Relaxed structures: Al0.3125Ga0.6875As/GaAs0.1875P0.8125 on GaAs(001)

Each layer is strained to the substrate's lattice, and an alloy is one quasirandom cell.

A superlattice of the two layers (Al9As29Ga39P19), relaxed in r2SCAN:
96
Lattice="7.9917 0 0 0 7.9917 0 0 0 32.9227" pbc="T T T"
Ga 4.005 4 0.708
Al 7.98 4.043 0.737
Al 0.001 7.944 0.728
Al 3.994 7.986 0.693
As 2.003 4.003 2.124
As 5.987 4.001 2.143
As 2.007 7.982 2.121
As 5.984 7.984 2.12
Ga 2 1.997 3.534
Al 5.991 1.991 3.534
Ga 2.01 5.993 3.547
Ga 5.983 5.997 3.549
As 7.99 1.997 4.945
As 0 5.994 4.948
As 3.997 1.996 4.95
As 3.996 5.995 4.968
Ga 3.994 0.002 6.37
Ga 0.002 3.996 6.36
Ga 3.994 3.993 6.367
Ga 0.003 7.991 6.363
As 1.998 0.003 7.78
As 5.995 0.001 7.778
As 1.996 3.993 7.778
As 5.995 3.994 7.777
Al 1.997 1.999 9.19
Ga 5.994 1.999 9.193
Ga 1.999 5.993 9.184
Ga 5.994 5.992 9.19
As 0.004 1.996 10.605
As 3.992 1.993 10.605
As 0.004 5.996 10.605
As 3.994 5.998 10.605
Al 3.999 0 12.026
Al 7.991 0 12.019
Al 0.003 3.996 12.007
Ga 3.993 3.997 12.014
As 1.996 0.002 13.433
As 5.997 0.002 13.434
As 1.994 3.994 13.433
As 5.998 3.992 13.413
Al 5.993 2.008 14.838
Ga 1.995 5.995 14.848
Ga 5.998 5.981 14.833
Ga 1.999 1.998 14.859
As 4.004 5.987 16.237
As 4.006 2.008 16.258
As 7.982 2.009 16.26
As 7.985 5.986 16.259
Ga 4.041 7.982 17.641
Ga 7.945 0.001 17.658
Ga 0.002 3.997 17.692
Ga 3.994 4.009 17.672
P 2.009 4.006 19.006
P 5.984 4.005 18.987
As 2.006 7.983 19.005
P 5.984 7.984 19.006
Ga 2.047 2.043 20.343
Ga 5.948 2.011 20.294
Ga 5.989 5.981 20.331
Ga 2.002 5.951 20.379
P 4.013 2.013 21.675
As 7.978 2.012 21.667
P 4.011 5.979 21.674
P 7.977 5.977 21.668
Ga 4.007 3.999 23.013
Ga 7.983 4.039 23.043
Ga 7.945 7.946 22.997
Ga 4.041 7.989 22.969
P 2.004 4.004 24.339
P 5.989 4.003 24.34
As 2.003 7.985 24.338
P 5.988 7.984 24.34
Ga 5.995 2.008 25.646
Ga 1.997 2.043 25.69
Ga 2.004 5.949 25.702
Ga 5.988 5.984 25.658
P 4.011 2.013 26.981
P 7.977 2.012 26.985
P 4.011 5.979 26.983
P 7.977 5.98 26.988
Ga 7.947 0.002 28.279
Ga 4.009 4.002 28.312
Ga 7.978 3.995 28.324
Ga 4.04 7.986 28.264
P 2.006 4.002 29.622
P 5.985 4.001 29.642
As 2.007 7.987 29.626
P 5.984 7.986 29.627
Ga 5.948 1.999 30.934
Ga 2.043 2.047 30.964
Ga 2.002 5.947 30.992
Ga 5.988 5.992 30.965
P 4.002 2.005 32.308
As 7.984 2.003 32.312
P 4 5.985 32.304
P 7.986 5.987 32.3
